Relaxed structures: P42/mnm CrO2(100) on Ia-3 Y2O3(110)

6 cells of CrO2(100) on 1 of Y2O3(110), with [001] along [1-1-1]; the film is strained by +4.9% and −1.9% in the plane and −1.6% along its normal. The learned potential PET-MAD placed the film on the substrate, for up to three pairs of terminations. DFT then relaxed up to 6 Å on each side of the interface, with the rest of the substrate held and the rest of the film rigid, and the same atoms of each slab alone.

The strained slab of P42/mnm CrO2(100) alone (36 Cr and 72 O atoms), relaxed in r2SCAN+rVV10:
108
Lattice="9.167 0 0 -3.0557 8.6428 0 0 0 25.6" pbc="T T F"
O 5.365 0.124 6.508
O 0.266 1.564 6.51
O 4.339 3.014 6.51
O -0.749 4.447 6.508
O 3.321 5.884 6.511
O -1.772 7.332 6.511
Cr 1.272 0.287 7.387
Cr 5.353 1.729 7.392
Cr 0.256 3.168 7.389
Cr 4.326 4.608 7.386
Cr -0.761 6.05 7.39
Cr 3.311 7.49 7.389
O 6.867 0.643 8.145
O 1.776 2.085 8.141
O 5.849 3.527 8.143
O 0.756 4.965 8.144
O 4.833 6.407 8.139
O -0.262 7.848 8.142
O 4.251 1.344 8.713
O -0.842 2.784 8.713
O 3.233 4.225 8.713
O -1.86 5.666 8.713
O 2.214 7.105 8.714
O -2.879 8.547 8.713
Cr 7.98 1.042 9.562
Cr 2.888 2.482 9.561
Cr 6.962 3.924 9.561
Cr 1.868 5.363 9.561
Cr 5.943 6.804 9.56
Cr 0.851 8.245 9.56
O 2.597 0.758 10.37
O 6.671 2.198 10.369
O 1.578 3.638 10.37
O 5.652 5.079 10.369
O 0.56 6.52 10.37
O 4.634 7.959 10.37
O 5.146 0.036 10.876
O 0.052 1.476 10.876
O 4.126 2.917 10.876
O -0.966 4.358 10.876
O 3.107 5.797 10.876
O -1.985 7.238 10.876
Cr 1.359 0.32 11.727
Cr 5.433 1.761 11.727
Cr 0.34 3.201 11.727
Cr 4.415 4.642 11.726
Cr -0.678 6.082 11.727
Cr 3.396 7.522 11.727
O 6.747 0.603 12.572
O 1.654 2.043 12.572
O 5.729 3.484 12.572
O 0.636 4.924 12.572
O 4.71 6.364 12.572
O -0.383 7.805 12.572
O 4.201 1.323 13.028
O -0.892 2.763 13.028
O 3.182 4.204 13.028
O -1.911 5.644 13.028
O 2.164 7.085 13.028
O -2.929 8.525 13.028
Cr 7.98 1.039 13.884
Cr 2.887 2.479 13.884
Cr 6.962 3.92 13.884
Cr 1.869 5.36 13.884
Cr 5.943 6.8 13.884
Cr 0.85 8.241 13.884
O 2.592 0.754 14.739
O 6.667 2.195 14.739
O 1.574 3.635 14.739
O 5.648 5.076 14.739
O 0.555 6.516 14.739
O 4.63 7.957 14.739
O 5.139 0.034 15.196
O 0.046 1.474 15.196
O 4.12 2.915 15.196
O -0.972 4.355 15.196
O 3.102 5.796 15.196
O -1.991 7.236 15.196
Cr 1.36 0.318 16.051
Cr 5.434 1.759 16.051
Cr 0.341 3.199 16.051
Cr 4.415 4.64 16.051
Cr -0.678 6.08 16.051
Cr 3.397 7.521 16.051
O 6.747 0.603 16.907
O 1.654 2.043 16.907
O 5.729 3.484 16.907
O 0.636 4.924 16.907
O 4.71 6.364 16.907
O -0.383 7.805 16.907
O 4.201 1.323 17.363
O -0.892 2.763 17.363
O 3.182 4.204 17.363
O -1.911 5.644 17.363
O 2.164 7.085 17.363
O -2.929 8.525 17.363
Cr 7.98 1.039 18.219
Cr 2.887 2.479 18.219
Cr 6.962 3.92 18.219
Cr 1.869 5.36 18.219
Cr 5.943 6.8 18.219
Cr 0.85 8.241 18.219
O 2.592 0.754 19.075
O 6.667 2.195 19.075
O 1.574 3.635 19.075
O 5.648 5.076 19.075
O 0.555 6.516 19.075
O 4.63 7.957 19.075
